Relaxed structures from a DFT study of CCHCHCCC adsorbed on Al/Ir-terminated IrAl(110)

They can include metastable forms and reference structures, such as a clean host or a free molecule. Learned potentials proposed many of the starting structures, and made any amorphous part.

A slab (Al32C6H2Ir32), relaxed in rev-vdW-DF2 with the first 32 atoms held:
72
Lattice="10.4141 0 0 -3.4714 9.8185 0 0 0 22.5" pbc="T T F"
Ir 0.868 1.227 6
Al 3.471 1.227 6
Ir 6.075 1.227 6
Al 8.678 1.227 6
Al 0 3.682 6
Ir 2.603 3.682 6
Al 5.207 3.682 6
Ir 7.81 3.682 6
Ir -0.868 6.136 6
Al 1.736 6.136 6
Ir 4.339 6.136 6
Al 6.943 6.136 6
Al -1.736 8.591 6
Ir 0.868 8.591 6
Al 3.471 8.591 6
Ir 6.075 8.591 6
Al 0 0 8.126
Ir 2.603 0 8.126
Al 5.207 0 8.126
Ir 7.81 0 8.126
Ir -0.868 2.455 8.126
Al 1.736 2.455 8.126
Ir 4.339 2.455 8.126
Al 6.943 2.455 8.126
Al -1.736 4.909 8.126
Ir 0.868 4.909 8.126
Al 3.471 4.909 8.126
Ir 6.075 4.909 8.126
Ir -2.603 7.364 8.126
Al 0 7.364 8.126
Ir 2.603 7.364 8.126
Al 5.207 7.364 8.126
Ir 0.851 1.212 10.193
Al 8.648 1.215 10.249
Ir 6.019 1.267 10.239
Ir 2.579 3.699 10.168
Ir 7.802 3.687 10.203
Ir 4.347 6.157 10.193
Ir 0.86 8.597 10.203
Al 3.472 8.623 10.249
Ir 6.092 8.579 10.223
Al 3.452 1.245 10.283
Al 0.001 3.659 10.28
Al 5.184 3.694 10.283
Ir -0.83 6.11 10.293
Al 1.757 6.143 10.28
Al 6.956 6.15 10.272
Al -1.744 8.574 10.272
Ir 7.75 0.042 12.279
Ir 9.466 2.41 12.264
Ir 4.216 2.542 12.338
Ir 6.099 4.927 12.266
Ir 2.618 7.453 12.265
Ir -0.877 9.788 12.266
Ir 1.049 4.78 12.371
Al 8.69 4.845 12.448
Al 0.064 7.372 12.448
Ir 7.718 7.429 12.373
Al 1.587 2.249 12.467
Al 3.614 5.117 12.469
Al 5.172 0.081 12.555
Al 6.855 2.46 12.555
Al 5.188 7.442 12.553
Al 6.862 9.81 12.553
C 2.616 3.672 13.522
C -1.608 6.659 13.835
C 0.481 5.179 14.31
C -0.661 5.988 14.37
C 2.374 3.841 14.9
C 1.272 4.62 15.309
H 3.033 3.376 15.64
H 1.05 4.776 16.368

A slab (Al32C6H2Ir32), relaxed in rev-vdW-DF2 with the first 32 atoms held:
72
Lattice="10.4141 0 0 -3.4714 9.8185 0 0 0 22.5" pbc="T T F"
Ir 0.868 1.227 6
Al 3.471 1.227 6
Ir 6.075 1.227 6
Al 8.678 1.227 6
Al 0 3.682 6
Ir 2.603 3.682 6
Al 5.207 3.682 6
Ir 7.81 3.682 6
Ir -0.868 6.136 6
Al 1.736 6.136 6
Ir 4.339 6.136 6
Al 6.943 6.136 6
Al -1.736 8.591 6
Ir 0.868 8.591 6
Al 3.471 8.591 6
Ir 6.075 8.591 6
Al 0 0 8.126
Ir 2.603 0 8.126
Al 5.207 0 8.126
Ir 7.81 0 8.126
Ir -0.868 2.455 8.126
Al 1.736 2.455 8.126
Ir 4.339 2.455 8.126
Al 6.943 2.455 8.126
Al -1.736 4.909 8.126
Ir 0.868 4.909 8.126
Al 3.471 4.909 8.126
Ir 6.075 4.909 8.126
Ir -2.603 7.364 8.126
Al 0 7.364 8.126
Ir 2.603 7.364 8.126
Al 5.207 7.364 8.126
Ir 6.068 1.23 10.197
Al 5.182 3.685 10.228
Ir 7.806 3.667 10.205
Ir 4.326 6.136 10.193
Ir -0.862 6.156 10.238
Al -1.758 8.591 10.248
Ir 0.855 8.626 10.187
Al 3.475 8.602 10.233
Ir 6.072 8.579 10.213
Ir 0.886 1.241 10.266
Al 3.47 1.242 10.302
Al 8.673 1.223 10.282
Al -0.016 3.686 10.275
Ir 2.539 3.705 10.284
Al 1.753 6.141 10.268
Al 6.919 6.133 10.276
Ir 4.388 2.508 12.275
Ir 5.973 4.879 12.266
Al 0.215 7.394 12.29
Ir 2.664 7.427 12.256
Ir 7.679 7.461 12.332
Ir 4.282 9.807 12.277
Ir 9.445 2.565 12.354
Ir 0.715 4.931 12.432
Al 8.462 4.945 12.416
Ir -1.012 9.715 12.378
Al 5.178 0.049 12.507
Al 10.28 0.091 12.454
Al 3.391 4.937 12.536
Al 1.938 2.322 12.628
Al 6.914 2.448 12.569
Al 5.182 7.35 12.576
C 0.621 3.249 13.66
C -1.097 8.22 13.718
C -1.102 6.955 14.019
C -0.564 5.627 14.056
C -0.378 3.307 14.651
C -0.944 4.604 14.913
H -0.568 2.472 15.329
H -1.645 4.773 15.735

A slab (Al32C6H2Ir32), relaxed in rev-vdW-DF2 with the first 32 atoms held:
72
Lattice="10.4141 0 0 -3.4714 9.8185 0 0 0 22.5" pbc="T T F"
Ir 0.868 1.227 6
Al 3.471 1.227 6
Ir 6.075 1.227 6
Al 8.678 1.227 6
Al 0 3.682 6
Ir 2.603 3.682 6
Al 5.207 3.682 6
Ir 7.81 3.682 6
Ir -0.868 6.136 6
Al 1.736 6.136 6
Ir 4.339 6.136 6
Al 6.943 6.136 6
Al -1.736 8.591 6
Ir 0.868 8.591 6
Al 3.471 8.591 6
Ir 6.075 8.591 6
Al 0 0 8.126
Ir 2.603 0 8.126
Al 5.207 0 8.126
Ir 7.81 0 8.126
Ir -0.868 2.455 8.126
Al 1.736 2.455 8.126
Ir 4.339 2.455 8.126
Al 6.943 2.455 8.126
Al -1.736 4.909 8.126
Ir 0.868 4.909 8.126
Al 3.471 4.909 8.126
Ir 6.075 4.909 8.126
Ir -2.603 7.364 8.126
Al 0 7.364 8.126
Ir 2.603 7.364 8.126
Al 5.207 7.364 8.126
Ir 0.857 1.24 10.207
Ir 6.113 1.191 10.244
Ir 2.606 3.678 10.196
Al 5.213 3.686 10.24
Ir 7.841 3.656 10.248
Ir -0.857 6.121 10.206
Al 1.733 6.121 10.24
Ir 4.311 6.14 10.205
Al -1.728 8.593 10.241
Ir 0.902 8.575 10.22
Ir 6.036 8.613 10.242
Al 3.469 1.225 10.262
Al 8.687 1.223 10.284
Al 0.014 3.691 10.27
Al 6.951 6.132 10.261
Al 3.478 8.58 10.265
Ir 6.069 4.912 12.249
Ir -0.716 2.344 12.312
Ir 4.362 2.48 12.257
Ir 0.934 4.928 12.261
Ir -2.542 7.359 12.259
Ir 2.718 7.369 12.35
Ir -0.859 9.781 12.258
Al 5.087 0.078 12.525
Al 1.816 2.432 12.497
Al 6.881 2.498 12.45
Al 5.338 7.309 12.517
Al 0.046 7.367 12.506
Al -3.384 9.744 12.531
Ir 4.421 9.763 12.525
Al 3.514 4.917 12.553
Al -1.703 5.001 12.613
C 2.95 8.748 13.734
C 8.593 3.512 13.905
C 8.45 2.255 14.185
C 7.816 1.016 14.312
C 2.786 9.229 15.026
C 7.021 0.548 15.354
H 2.085 8.759 15.722
H 6.959 1.054 16.32
